Relaxed point defects in FMgBaSb (P4/nmm)

Each is one defect in a periodic cell, named by the atoms that it adds and removes. Nearby atoms may have rearranged, and its site needn't be the most stable one. Unless it was free, the lattice is the bulk crystal's, which may come from another functional.

F in place of one Ba atom (Ba11F13Mg12Sb12, charge -2, atomic moments summing to 0.5 μB), relaxed in r2SCAN+rVV10:
48
Lattice="-4.5957 9.1914 0 -4.5957 0 -9.7054 -9.1914 -9.1914 0" pbc="T T T"
F -10.333 -3.439 -9.684
F -17.261 -1.68 -9.655
F -10.344 1.165 -9.65
F -8.114 3.416 -9.664
F -12.609 3.451 -9.654
F -10.373 5.678 -9.655
F -14.962 -3.503 -9.626
F -12.611 -1.138 -9.616
F -8.073 -1.137 -9.646
Ba -12.663 -3.457 -8.316
Ba -8.042 -3.444 -8.345
Ba -8.072 1.141 -8.234
Ba -12.596 1.16 -8.194
Ba -8.07 5.593 -8.168
Sb -10.365 -5.685 -6.586
Sb -14.982 -1.187 -6.61
Sb -5.767 -1.2 -6.569
Sb -10.347 -1.185 -6.538
Sb -5.77 3.436 -6.54
Sb -10.355 3.458 -6.467
Mg -10.514 -8.05 -5.03
Mg -12.669 -5.732 -4.869
Mg -8.099 -5.579 -4.877
Mg -12.699 -1.229 -4.903
Mg -3.47 -1.159 -4.867
Mg -5.729 1.124 -4.913
Mg -10.361 -3.437 -4.779
Mg -8.032 -1.179 -4.822
Mg -10.279 1.113 -4.837
Mg -8.023 3.468 -4.763
Mg -5.772 5.746 -4.812
Mg -5.762 -3.418 -4.749
Sb -12.719 1.196 -3.456
Sb -3.472 1.143 -3.159
Sb -12.65 -3.44 -3.103
Sb -8.08 -3.404 -3.052
Sb -8.026 1.133 -3.127
Sb -8.05 5.775 -3.049
Ba -5.759 -1.126 -1.302
Ba -5.761 3.448 -1.347
Ba -10.327 -5.789 -1.247
F -12.597 0.617 -1.167
Ba -10.413 3.361 -1.226
Ba -10.506 -1.05 -1.083
Ba -5.589 8.156 -1.137
F -8.065 -5.49 -0.119
F -1.532 1.197 -0.087
F -9.947 1.194 -0.039

F in place of one Mg atom (Ba12F13Mg11Sb12, charge -1), loosely relaxed in r2SCAN+rVV10:
48
Lattice="-4.5957 9.1914 0 -4.5957 0 -9.7054 -9.1914 -9.1914 0" pbc="T T T"
F -10.321 5.896 -9.683
F -12.53 -5.734 -9.644
F -12.678 3.473 -9.634
F -8.046 3.509 -9.587
Ba -12.557 -8.132 -8.41
Ba -12.555 -3.338 -8.425
Ba -8.032 -3.336 -8.348
Ba -12.624 1.106 -8.324
Ba -8.035 1.145 -8.331
Ba -8.023 5.811 -8.31
Sb -10.209 -5.637 -6.868
Sb -5.76 3.423 -6.809
Sb -10.378 3.434 -6.589
Sb -14.935 -1.16 -6.531
Sb -10.337 -1.121 -6.496
Sb -5.645 -1.056 -6.386
Mg -12.485 -5.76 -5.471
Mg -8.034 3.386 -4.967
Mg -5.727 5.635 -4.983
Mg -10.3 -3.529 -4.946
Mg -12.73 -1.009 -4.888
Mg -12.815 3.261 -4.876
Mg -8.014 -1.138 -4.793
Mg -10.351 1.18 -4.763
Mg -5.661 1.371 -4.805
Mg -10.33 5.681 -4.834
Mg -7.897 7.987 -4.757
Sb -12.636 -3.834 -3.236
Sb -8.043 -3.526 -3.16
Sb -7.988 5.551 -3.191
Sb -7.982 1.178 -3.136
Sb -3.419 2.13 -3.117
F -3.351 -0.43 -2.997
Sb -12.603 1.103 -3.048
Ba -5.639 -1.091 -1.532
Ba -5.768 8.064 -1.517
Ba -10.299 -1.158 -1.449
Ba -10.3 3.441 -1.331
Ba -10.237 -5.723 -1.16
Ba -5.819 3.513 -1.142
F -5.675 -3.302 -0.116
F -12.633 -1.198 -0.103
F -7.969 -1.102 -0.106
F -3.414 -1.076 -0.059
F -10.32 -3.359 -0.01
F -1.15 1.049 -0.014
F -10.263 1.065 -0.025
F -5.706 1.093 -0.007

F in place of one Mg atom (Ba12F13Mg11Sb12, charge -2, atomic moments summing to 0.5 μB), loosely relaxed in r2SCAN+rVV10:
48
Lattice="-4.5957 9.1914 0 -4.5957 0 -9.7054 -9.1914 -9.1914 0" pbc="T T T"
F -7.993 -1.1 -9.686
F -12.63 3.458 -9.688
F -8.018 3.513 -9.672
F -10.294 5.831 -9.704
Ba -12.597 -3.368 -8.407
Ba -8.023 -3.393 -8.367
Ba -8.014 1.172 -8.365
Ba -12.559 -8.042 -8.34
Ba -12.638 1.143 -8.322
Ba -8 5.794 -8.318
Sb -10.277 -5.613 -6.769
Sb -5.718 3.432 -6.711
Sb -14.958 -1.14 -6.573
Sb -10.322 -1.078 -6.567
Sb -10.369 3.444 -6.627
Sb -5.644 -1.114 -6.468
Mg -12.504 -5.647 -5.142
Mg -10.314 -3.414 -4.954
Mg -8.024 3.321 -4.99
Mg -5.747 5.712 -4.952
Mg -8.187 -5.861 -4.89
Mg -8.007 -1.135 -4.867
Mg -12.743 -1.001 -4.869
Mg -10.293 5.689 -4.858
Mg -10.364 1.179 -4.793
Mg -5.662 1.252 -4.822
Mg -3.292 -1.015 -4.726
Sb -8.039 -3.468 -3.193
Sb -12.614 -3.447 -3.223
Sb -8.001 1.118 -3.156
Sb -3.448 1.66 -3.157
Sb -7.996 5.442 -3.245
Sb -12.605 1.173 -3.077
F -3.342 -0.951 -2.783
Ba -5.656 -1.093 -1.474
Ba -10.291 -5.714 -1.351
Ba -10.32 -1.122 -1.431
Ba -10.311 3.452 -1.361
Ba -5.709 8.087 -1.436
Ba -5.752 3.49 -1.306
F -5.697 -3.347 -0.095
F -8.003 -1.1 -0.073
F -8.002 -5.704 -0.002
F -10.326 -3.399 -0.047
F -12.602 -1.139 -0.025
F -10.284 1.131 -0.018
F -5.731 1.134 -0.01
F -1.107 1.133 -0.007

Sb in place of one F atom (Ba12F11Mg12Sb13, charge -2), loosely relaxed in r2SCAN+rVV10:
48
Lattice="-4.5957 9.1914 0 -4.5957 0 -9.7054 -9.1914 -9.1914 0" pbc="T T T"
F -12.404 -1.288 -9.668
F -8.033 -1.125 -9.682
F -8.052 3.423 -9.7
F -12.463 3.607 -9.669
F -10.288 -3.348 -9.644
Ba -8.051 5.749 -8.367
Ba -12.654 -3.429 -8.335
Ba -8.016 -3.435 -8.306
Ba -8.034 1.149 -8.272
Ba -12.932 -8.037 -8.224
Ba -12.33 1.138 -8.111
Sb -10.346 -5.747 -6.625
Sb -14.944 -1.171 -6.572
Sb -5.795 3.486 -6.568
Sb -10.305 -1.198 -6.48
Sb -5.763 -1.187 -6.533
Sb -10.286 3.486 -6.517
Mg -12.63 -5.758 -4.912
Mg -14.921 1.151 -4.917
Mg -5.785 1.164 -4.86
Mg -12.672 3.419 -4.882
Mg -5.772 5.767 -4.869
Mg -8.011 8.053 -4.868
Mg -10.352 -3.533 -4.85
Mg -12.689 -1.153 -4.843
Mg -8.026 -1.119 -4.811
Mg -10.323 1.154 -4.797
Mg -8.023 3.44 -4.8
Mg -10.314 5.749 -4.84
Sb -12.698 -3.513 -3.176
Sb -8.025 -3.457 -3.19
Sb -12.653 1.15 -3.174
Sb -3.46 1.157 -3.183
Sb -8.031 1.166 -3.111
Sb -8.023 5.769 -3.133
Ba -10.385 -1.456 -1.632
Ba -10.367 3.732 -1.459
Ba -10.367 -5.769 -1.423
Ba -5.725 -1.111 -1.375
Ba -5.749 3.453 -1.371
Ba -5.779 8.04 -1.427
F -1.276 1.139 -0.058
F -8.225 -5.596 -0.016
F -10.381 -3.519 -0.014
F -12.856 -1.309 -0.034
Sb -10.288 1.062 -0.007
F -5.626 1.16 -0.004
F -5.755 5.749 -0.014

Sb in place of one F atom (Ba12F11Mg12Sb13, charge -1, atomic moments summing to 0.4 μB), loosely relaxed in r2SCAN+rVV10:
48
Lattice="-4.5957 9.1914 0 -4.5957 0 -9.7054 -9.1914 -9.1914 0" pbc="T T T"
F -12.788 -5.702 -9.685
F -10.267 -3.432 -9.688
F -8.028 -1.121 -9.681
F -12.496 3.491 -9.659
F -17.707 -1.177 -9.641
F -12.029 -1.141 -9.454
Sb -14.882 0.544 -9.294
Ba -12.669 -3.366 -8.438
Ba -8.061 5.822 -8.438
Ba -8.01 -3.426 -8.328
Ba -8.032 1.166 -8.281
Ba -13.137 -8.021 -8.23
Ba -12.1 1.191 -8.181
Sb -10.324 -5.723 -6.663
Sb -14.972 -1.076 -6.65
Sb -5.857 3.523 -6.575
Sb -5.81 -1.176 -6.465
Sb -10.25 3.526 -6.513
Sb -10.266 -1.18 -6.405
Mg -12.653 -5.732 -4.998
Mg -10.345 -7.992 -4.941
Mg -10.324 -3.543 -4.857
Mg -12.706 -1.132 -4.904
Mg -3.439 -1.12 -4.874
Mg -12.641 3.441 -4.902
Mg -5.821 5.789 -4.896
Mg -5.724 -3.456 -4.781
Mg -10.3 1.191 -4.779
Mg -5.808 1.192 -4.835
Mg -8.043 3.463 -4.762
Mg -8.011 -1.163 -4.72
Sb -12.731 -3.512 -3.237
Sb -12.668 1.166 -3.182
Sb -3.462 1.202 -3.237
Sb -7.986 -3.535 -3.09
Sb -8.048 5.748 -3.102
Sb -8.031 1.173 -3.047
Ba -10.442 -1.438 -1.905
Ba -5.845 8.05 -1.515
Ba -10.388 -5.745 -1.435
Ba -5.637 -1.142 -1.446
Ba -5.72 3.485 -1.41
Ba -10.334 3.433 -1.171
F -10.384 -3.44 -0.121
F -5.51 1.189 -0.119
F -1.362 1.161 -0.139
F -3.456 3.476 -0.013
F -5.783 5.747 -0.043

Sb in place of one Ba atom (Ba11F12Mg12Sb13, charge +1), loosely relaxed in r2SCAN+rVV10:
48
Lattice="-4.5957 9.1914 0 -4.5957 0 -9.7054 -9.1914 -9.1914 0" pbc="T T T"
F -14.928 -3.454 -9.687
F -12.638 3.47 -9.701
F -10.362 5.74 -9.699
Ba -8.043 -3.453 -8.387
Ba -12.624 -3.411 -8.382
Ba -12.624 1.132 -8.385
Ba -8.085 1.135 -8.409
Ba -8.04 5.744 -8.382
Sb -12.768 -7.822 -7.421
Sb -5.642 -1.042 -6.656
Sb -10.466 -5.856 -6.644
Sb -10.342 -1.175 -6.624
Sb -14.979 -1.119 -6.642
Sb -10.339 3.447 -6.623
Sb -5.657 3.371 -6.644
Mg -10.382 -3.437 -4.883
Mg -12.639 -1.132 -4.894
Mg -8.039 -1.124 -4.922
Mg -10.345 1.126 -4.883
Mg -12.632 3.408 -4.883
Mg -8.067 3.387 -4.87
Mg -10.299 5.737 -4.897
Mg -5.697 5.784 -4.865
Mg -14.955 1.095 -4.798
Mg -5.725 1.123 -4.764
Mg -8.013 8.042 -4.826
Mg -12.626 -5.75 -4.725
Sb -8.042 -3.441 -3.262
Sb -12.635 1.141 -3.174
Sb -8.044 1.138 -3.169
Sb -8 5.7 -3.201
Sb -12.634 -3.428 -3.148
Sb -3.449 1.13 -3.072
Ba -5.749 -1.183 -1.386
Ba -10.293 -5.778 -1.29
Ba -10.385 -1.113 -1.286
Ba -10.386 3.4 -1.314
Ba -5.757 3.458 -1.344
Ba -5.696 8.098 -1.269
F -8.033 -5.509 -0.124
F -12.637 -1.375 -0.116
F -5.765 1.125 -0.058
F -10.105 1.151 -0.141
F -1.35 1.165 -0.083
F -5.714 -3.451 -0.019
F -8.018 -1.167 -0.042
F -3.471 -1.192 -0.012
F -3.462 3.466 0.001

Sb in place of one Ba atom (Ba11F12Mg12Sb13, charge -1), loosely relaxed in r2SCAN+rVV10:
48
Lattice="-4.5957 9.1914 0 -4.5957 0 -9.7054 -9.1914 -9.1914 0" pbc="T T T"
F -8.077 -1.193 -9.697
F -12.617 3.46 -9.701
F -8.083 3.478 -9.703
Ba -8.042 -3.458 -8.366
Ba -12.627 -3.433 -8.359
Ba -8.066 1.145 -8.389
Ba -12.629 1.139 -8.341
Ba -8.045 5.735 -8.349
Sb -12.593 -8.043 -7.202
Sb -5.699 -1.149 -6.662
Sb -5.712 3.444 -6.665
Sb -10.371 -5.754 -6.648
Sb -14.98 -1.144 -6.638
Sb -10.35 -1.146 -6.599
Sb -10.339 3.436 -6.588
Mg -10.375 -3.443 -4.881
Mg -12.664 -1.121 -4.87
Mg -8.019 -1.123 -4.914
Mg -5.643 1.146 -4.89
Mg -12.656 3.425 -4.877
Mg -8.016 3.412 -4.886
Mg -10.312 5.74 -4.885
Mg -5.747 5.736 -4.878
Mg -10.448 -8.04 -4.829
Mg -12.648 -5.816 -4.849
Mg -3.451 -1.084 -4.828
Mg -10.337 1.142 -4.848
Sb -12.654 -3.45 -3.198
Sb -8.047 -3.425 -3.229
Sb -7.989 1.14 -3.204
Sb -12.668 1.154 -3.181
Sb -8.032 5.727 -3.173
Sb -3.482 1.146 -2.994
Ba -5.752 -1.16 -1.384
Ba -5.755 3.449 -1.373
Ba -10.306 -5.775 -1.272
Ba -10.385 -1.108 -1.308
Ba -10.373 3.398 -1.314
Ba -5.707 8.094 -1.268
F -8.028 -5.43 -0.203
F -12.638 -1.463 -0.188
F -10.014 1.145 -0.196
F -1.4 1.158 -0.122
F -10.333 -3.436 0
F -5.713 -3.431 -0.022
F -8.017 -1.163 -0.015
F -5.778 1.137 -0.012
F -5.775 5.714 -0.006

Sb in place of one Ba atom (Ba11F12Mg12Sb13, charge -3), loosely relaxed in r2SCAN+rVV10:
48
Lattice="-4.5957 9.1914 0 -4.5957 0 -9.7054 -9.1914 -9.1914 0" pbc="T T T"
F -10.417 1.168 -9.667
F -8.133 3.446 -9.695
F -12.631 3.478 -9.685
F -12.653 -1.14 -9.645
Ba -12.625 -3.492 -8.38
Ba -8.069 -3.414 -8.352
Ba -8.097 1.151 -8.307
Ba -8.084 5.747 -8.337
Ba -12.767 1.186 -8.208
Sb -16.357 0.7 -7.493
Sb -5.842 -1.266 -6.612
Sb -10.389 -1.077 -6.558
Sb -5.778 3.43 -6.644
Sb -10.254 -5.444 -6.537
Sb -14.836 -1.513 -6.548
Sb -10.387 3.491 -6.547
Mg -5.687 1.106 -5.058
Mg -10.448 -7.989 -5.042
Mg -12.627 -5.808 -5.018
Mg -8.052 8.092 -5.027
Mg -8.062 -1.169 -4.875
Mg -10.362 1.184 -4.852
Mg -8.058 3.457 -4.888
Mg -8.083 -5.632 -4.808
Mg -5.812 -3.42 -4.82
Mg -10.341 -3.322 -4.776
Mg -12.66 -1.167 -4.801
Mg -5.83 5.581 -4.761
Sb -7.992 1.15 -3.254
Sb -12.683 -3.511 -3.164
Sb -3.486 1.135 -3.197
Sb -12.733 1.181 -3.231
Sb -8.126 5.756 -3.109
Sb -8.075 -3.386 -3.024
Ba -5.816 -1.092 -1.358
Ba -5.804 3.424 -1.374
Ba -10.35 -5.804 -1.273
Ba -10.419 -1.102 -1.256
Ba -10.374 3.45 -1.327
Ba -5.785 8.081 -1.327
F -9.747 1.186 -0.477
F -12.718 -1.497 -0.259
F -8.052 -5.559 -0.158
F -1.471 1.127 -0.133
F -10.372 -3.468 -0.002
F -5.74 -3.395 -0.022
F -3.533 -1.127 -0.002
F -5.803 5.707 -0.029

Sb in place of one Ba atom (Ba11F12Mg12Sb13, charge -5), loosely relaxed in r2SCAN+rVV10:
48
Lattice="-4.5957 9.1914 0 -4.5957 0 -9.7054 -9.1914 -9.1914 0" pbc="T T T"
F -14.899 -3.314 -9.567
F -10.316 -3.336 -9.641
F -8.14 -1.199 -9.625
F -12.515 -1.087 -9.595
F -10.25 1.144 -9.625
F -12.5 3.443 -9.61
F -8.162 3.556 -9.554
Sb -13.017 -8.501 -8.833
Ba -8.035 -3.461 -8.301
Ba -8.132 5.952 -8.305
Ba -12.628 -3.275 -8.163
Ba -7.96 1.119 -8.165
Ba -12.469 1.168 -8.109
Sb -5.871 3.66 -6.67
Sb -10.272 -5.696 -6.647
Sb -14.921 -1.133 -6.478
Sb -5.93 -1.418 -6.398
Sb -10.305 -1.121 -6.415
Sb -10.3 3.452 -6.449
Mg -4.71 1.11 -6.34
Mg -12.67 -5.683 -5.087
Mg -10.432 -8 -4.914
Mg -8.113 7.91 -4.863
Mg -8.081 -5.724 -4.805
Mg -10.28 -3.489 -4.825
Mg -7.933 3.392 -4.778
Mg -5.741 5.772 -4.794
Mg -12.662 -1.202 -4.743
Mg -10.321 1.179 -4.682
Mg -5.821 -3.54 -4.618
Mg -8.016 -1.141 -4.621
Sb -3.693 1.166 -3.556
Sb -12.573 -3.622 -3.228
Sb -12.722 1.17 -3.178
Sb -8.036 1.185 -3.069
Sb -8.132 -3.5 -2.959
Sb -8.05 5.7 -3.014
Ba -5.741 -1.092 -1.384
Ba -5.677 3.417 -1.36
Ba -5.804 8.148 -1.329
Ba -10.45 -0.986 -1.1
Ba -10.416 3.354 -1.045
Ba -10.273 -5.842 -0.947
F -12.717 -2.092 -0.816
F -2.387 1.178 -0.735
F -9.686 1.181 -0.054
F -8.003 -5.17 -0.023
F -5.85 5.702 -0.012

Sb in place of one Ba atom (Ba11F12Mg12Sb13, charge -2, atomic moments summing to 0.4 μB), loosely relaxed in r2SCAN+rVV10:
48
Lattice="-4.5957 9.1914 0 -4.5957 0 -9.7054 -9.1914 -9.1914 0" pbc="T T T"
F -8.1 -1.168 -9.695
F -12.623 -1.15 -9.697
F -10.398 1.147 -9.686
F -8.115 3.459 -9.701
Ba -12.634 -3.45 -8.369
Ba -8.055 -3.451 -8.358
Ba -8.077 1.142 -8.345
Ba -12.66 1.153 -8.301
Ba -8.073 5.731 -8.347
Sb -12.307 -8.157 -7.324
Sb -5.751 3.467 -6.662
Sb -10.287 -5.645 -6.616
Sb -14.954 -1.219 -6.634
Sb -5.795 -1.249 -6.635
Sb -10.378 -1.133 -6.58
Sb -10.356 3.439 -6.57
Mg -5.626 1.122 -5.035
Mg -10.471 -8.024 -4.904
Mg -12.641 -5.828 -4.942
Mg -5.79 -3.46 -4.853
Mg -8.042 -1.176 -4.889
Mg -12.676 -1.14 -4.853
Mg -3.486 -1.093 -4.889
Mg -8.027 3.436 -4.896
Mg -5.789 5.7 -4.862
Mg -8.067 -5.71 -4.843
Mg -10.342 -3.417 -4.845
Mg -10.345 1.148 -4.847
Sb -12.667 -3.479 -3.205
Sb -7.978 1.14 -3.242
Sb -12.692 1.158 -3.199
Sb -8.077 5.74 -3.16
Sb -8.071 -3.424 -3.101
Sb -3.507 1.151 -3.051
Ba -5.773 -1.136 -1.38
Ba -5.774 3.431 -1.394
Ba -10.33 -5.794 -1.268
Ba -10.393 -1.121 -1.307
Ba -10.382 3.402 -1.309
Ba -5.736 8.089 -1.283
F -9.946 1.14 -0.269
F -8.046 -5.475 -0.183
F -12.659 -1.475 -0.213
F -1.433 1.143 -0.121
F -10.358 -3.453 0
F -5.73 -3.425 -0.021
F -8.025 3.451 0
F -5.789 5.703 -0.028

Sb in place of one Mg atom (Ba12F12Mg11Sb13, charge +1), loosely relaxed in r2SCAN+rVV10:
48
Lattice="-4.5957 9.1914 0 -4.5957 0 -9.7054 -9.1914 -9.1914 0" pbc="T T T"
F -10.335 -3.448 -9.701
F -17.227 -1.15 -9.704
F -12.647 -1.145 -9.699
F -12.645 3.459 -9.693
Ba -12.64 -8.047 -8.368
Ba -12.632 -3.449 -8.367
Ba -8.03 -3.421 -8.353
Ba -8.045 1.149 -8.36
Ba -12.625 1.153 -8.369
Ba -8.054 5.724 -8.362
Sb -10.336 -5.587 -6.642
Sb -14.936 -1.308 -6.64
Sb -10.351 -1.138 -6.576
Sb -5.737 -1.148 -6.587
Sb -10.349 3.445 -6.588
Sb -5.742 3.432 -6.584
Mg -12.658 -5.692 -4.858
Mg -8.017 -5.691 -4.853
Mg -12.62 -1.199 -4.856
Mg -8.036 -1.151 -4.859
Sb -14.936 1.147 -4.88
Mg -5.771 1.145 -4.904
Mg -10.31 1.153 -4.899
Mg -8.05 3.451 -4.861
Mg -10.341 5.744 -4.859
Mg -8.068 7.99 -4.857
Mg -10.332 -3.404 -4.808
Mg -5.752 5.698 -4.81
Sb -12.638 -3.441 -3.103
Sb -8.036 -3.439 -3.118
Sb -12.563 1.146 -3.061
Sb -8.037 1.15 -3.141
Sb -3.521 1.151 -3.066
Sb -8.049 5.74 -3.122
Ba -10.33 -1.157 -1.352
Ba -10.325 3.465 -1.35
Ba -10.34 -5.724 -1.32
Ba -5.759 -1.164 -1.348
Ba -5.769 3.46 -1.348
Ba -5.745 8.029 -1.331
F -8.028 -5.747 -0.002
F -10.339 -3.433 -0.002
F -3.451 -1.14 -0.01
F -10.338 1.148 0
F -5.745 1.144 -0.017
F -1.144 1.149 -0.011
F -3.464 3.443 -0.01
F -5.746 5.741 -0.004

Sb in place of one Mg atom (Ba12F12Mg11Sb13, charge +2, atomic moments summing to 0.5 μB), loosely relaxed in r2SCAN+rVV10:
48
Lattice="-4.5957 9.1914 0 -4.5957 0 -9.7054 -9.1914 -9.1914 0" pbc="T T T"
F -10.331 -3.474 -9.669
F -14.935 -3.415 -9.674
F -12.651 -1.162 -9.691
F -12.648 3.458 -9.689
Ba -12.655 -8.044 -8.381
Ba -12.63 -3.455 -8.371
Ba -8.014 -3.424 -8.36
Ba -12.609 1.145 -8.403
Ba -8.043 1.151 -8.367
Ba -8.072 5.733 -8.374
Sb -10.333 -5.677 -6.597
Sb -14.934 -1.215 -6.595
Sb -10.335 -1.198 -6.588
Sb -5.746 -1.152 -6.602
Sb -10.34 3.448 -6.603
Sb -5.756 3.494 -6.593
Sb -10.341 -8.041 -4.852
Mg -12.699 -5.663 -4.861
Mg -12.577 -1.227 -4.857
Mg -8.029 -1.168 -4.854
Mg -3.519 -1.209 -4.856
Mg -10.293 1.136 -4.943
Mg -5.79 1.163 -4.948
Mg -12.565 3.51 -4.853
Mg -8.057 3.468 -4.857
Mg -10.341 5.744 -4.861
Mg -10.321 -3.431 -4.77
Mg -5.766 5.726 -4.772
Sb -8.027 -3.455 -3.109
Sb -12.638 -3.444 -3.089
Sb -12.585 1.142 -3.101
Sb -8.036 1.148 -3.147
Sb -3.504 1.161 -3.103
Sb -8.062 5.755 -3.112
Ba -10.341 -5.705 -1.302
Ba -10.326 -1.163 -1.348
Ba -5.76 -1.189 -1.329
Ba -10.32 3.466 -1.348
Ba -5.774 3.468 -1.338
Ba -5.749 8.03 -1.322
F -8.022 -5.747 0.001
F -12.627 -1.14 -0.004
F -3.451 -1.137 -0.013
F -10.349 1.145 -0.013
F -5.727 1.138 -0.045
F -1.147 1.157 -0.027
F -3.466 3.445 -0.016
F -5.749 5.746 -0.01

Ba in place of one F atom (Ba13F11Mg12Sb12, charge +1), loosely relaxed in r2SCAN+rVV10:
48
Lattice="-4.5957 9.1914 0 -4.5957 0 -9.7054 -9.1914 -9.1914 0" pbc="T T T"
F -10.298 1.178 -9.658
F -10.327 5.767 -9.694
Ba -14.958 1.092 -9.64
F -5.745 1.137 -9.648
Ba -8.076 -3.492 -8.404
Ba -7.999 5.794 -8.398
Ba -12.645 -3.451 -8.347
Ba -8.034 1.157 -8.308
Ba -12.186 1.158 -7.882
Ba -13.075 -8.026 -7.819
Sb -10.359 -5.855 -6.647
Sb -10.296 -1.251 -6.564
Sb -14.925 -1.074 -6.619
Sb -5.828 -1.186 -6.522
Sb -10.241 3.54 -6.545
Sb -5.837 3.516 -6.518
Mg -10.379 -3.549 -4.973
Mg -12.686 -5.756 -4.859
Mg -12.615 -1.188 -4.866
Mg -3.454 -1.118 -4.854
Mg -10.257 1.143 -4.901
Mg -12.602 3.417 -4.92
Mg -10.302 5.784 -4.876
Mg -5.767 5.809 -4.912
Mg -8.073 -1.161 -4.819
Mg -14.916 1.138 -4.817
Mg -5.841 1.158 -4.799
Mg -8.035 3.501 -4.748
Sb -12.697 -3.516 -3.182
Sb -8.073 -3.517 -3.249
Sb -12.542 1.126 -3.177
Sb -3.467 1.16 -3.152
Sb -8.103 1.151 -3.087
Sb -7.993 5.866 -3.112
Ba -10.35 -1.559 -1.82
Ba -10.327 3.817 -1.77
Ba -10.289 -5.842 -1.364
Ba -5.797 -1.066 -1.327
Ba -5.764 3.445 -1.324
Ba -5.701 8.083 -1.323
F -7.739 -6.133 -0.029
F -10.285 -3.543 -0.042
F -5.811 -3.384 -0.033
F -3.447 -1.133 -0.018
F -12.337 -0.795 -0.009
F -8.37 -0.786 -0.036
F -8.364 3.077 -0.014
F -3.421 3.457 -0.039

Ba in place of one F atom (Ba13F11Mg12Sb12, charge +3), loosely relaxed in r2SCAN+rVV10:
48
Lattice="-4.5957 9.1914 0 -4.5957 0 -9.7054 -9.1914 -9.1914 0" pbc="T T T"
F -5.765 1.124 -9.68
F -10.344 1.184 -9.676
Ba -8.093 -3.471 -8.423
Ba -12.687 -3.403 -8.374
Ba -8.056 1.16 -8.362
Ba -8.021 5.789 -8.427
Ba -13.081 -8.03 -7.9
Ba -12.228 1.173 -7.919
Sb -10.376 -5.853 -6.659
Sb -10.323 -1.213 -6.555
Sb -14.956 -1.053 -6.635
Sb -10.274 3.506 -6.553
Sb -5.85 3.494 -6.561
Sb -5.84 -1.163 -6.547
Mg -10.409 -3.565 -4.991
Mg -12.703 -5.791 -4.896
Mg -12.672 -1.165 -4.884
Mg -8.077 -1.141 -4.857
Mg -3.471 -1.092 -4.873
Mg -12.64 3.403 -4.938
Mg -10.313 5.796 -4.905
Mg -5.8 5.805 -4.947
Mg -10.355 -8.044 -4.794
Mg -10.297 1.154 -4.848
Mg -5.839 1.16 -4.771
Mg -8.049 3.496 -4.789
Sb -8.088 -3.495 -3.291
Sb -12.74 -3.53 -3.24
Sb -8.001 5.854 -3.154
Sb -12.569 1.129 -3.144
Sb -8.132 1.158 -3.064
Sb -3.487 1.163 -3.132
Ba -10.4 -1.64 -1.853
Ba -10.363 3.921 -1.763
Ba -10.324 -5.856 -1.366
Ba -5.81 -1.041 -1.344
Ba -5.792 3.457 -1.331
Ba -5.742 8.064 -1.337
F -10.309 -3.536 -0.076
Ba -10.355 1.087 -0.071
F -7.678 -6.184 -0.043
F -5.842 -3.342 -0.042
F -3.483 -1.141 -0.022
F -12.284 -0.815 -0.019
F -8.415 -0.841 -0.006
F -8.409 3.124 -0.009
F -3.452 3.469 -0.04
F -5.755 5.76 -0.005

Ba in place of one F atom (Ba13F11Mg12Sb12, charge -1), loosely relaxed in r2SCAN+rVV10:
48
Lattice="-4.5957 9.1914 0 -4.5957 0 -9.7054 -9.1914 -9.1914 0" pbc="T T T"
F -17.249 -1.074 -9.64
F -5.782 1.156 -9.618
Ba -12.613 -3.49 -8.371
Ba -12.486 1.101 -8.35
Ba -8.023 5.762 -8.37
Ba -8.031 -3.445 -8.334
Ba -8.07 1.172 -8.269
Ba -13.252 -8.027 -7.572
Sb -10.415 -5.858 -6.725
Sb -14.979 -1.052 -6.693
Sb -10.341 -1.199 -6.646
Sb -10.329 3.444 -6.624
Sb -5.878 3.615 -6.463
Sb -5.887 -1.252 -6.444
Mg -10.344 -3.512 -4.978
Mg -10.309 1.123 -4.967
Mg -12.675 3.387 -5.002
Mg -10.368 -8.036 -4.901
Mg -12.622 -1.147 -4.943
Mg -3.496 -1.118 -4.866
Mg -10.329 5.675 -4.884
Mg -5.747 5.886 -4.893
Mg -12.682 -5.673 -4.844
Mg -8.146 -1.154 -4.787
Mg -5.943 1.179 -4.781
Mg -8.116 3.454 -4.781
Sb -8.04 -3.586 -3.248
Sb -12.627 -3.409 -3.181
Sb -12.619 1.125 -3.249
Sb -3.492 1.196 -3.204
Sb -7.989 5.865 -3.156
Sb -8.174 1.164 -3.041
Ba -10.023 -1.48 -1.657
Ba -10.137 3.781 -1.653
Ba -10.306 -5.824 -1.398
Ba -5.67 -1.115 -1.398
Ba -5.711 3.5 -1.366
Ba -5.73 8.102 -1.35
Ba -11.274 1.045 -0.167
F -7.919 -5.817 -0.061
F -10.301 -3.563 -0.029
F -5.697 -3.4 -0.024
F -7.873 -1.277 -0.049
F -3.407 -1.117 -0.001
F -5.683 1.181 -0.047
F -8.026 3.475 -0.04
F -3.415 3.461 -0.04
F -5.721 5.802 -0.009
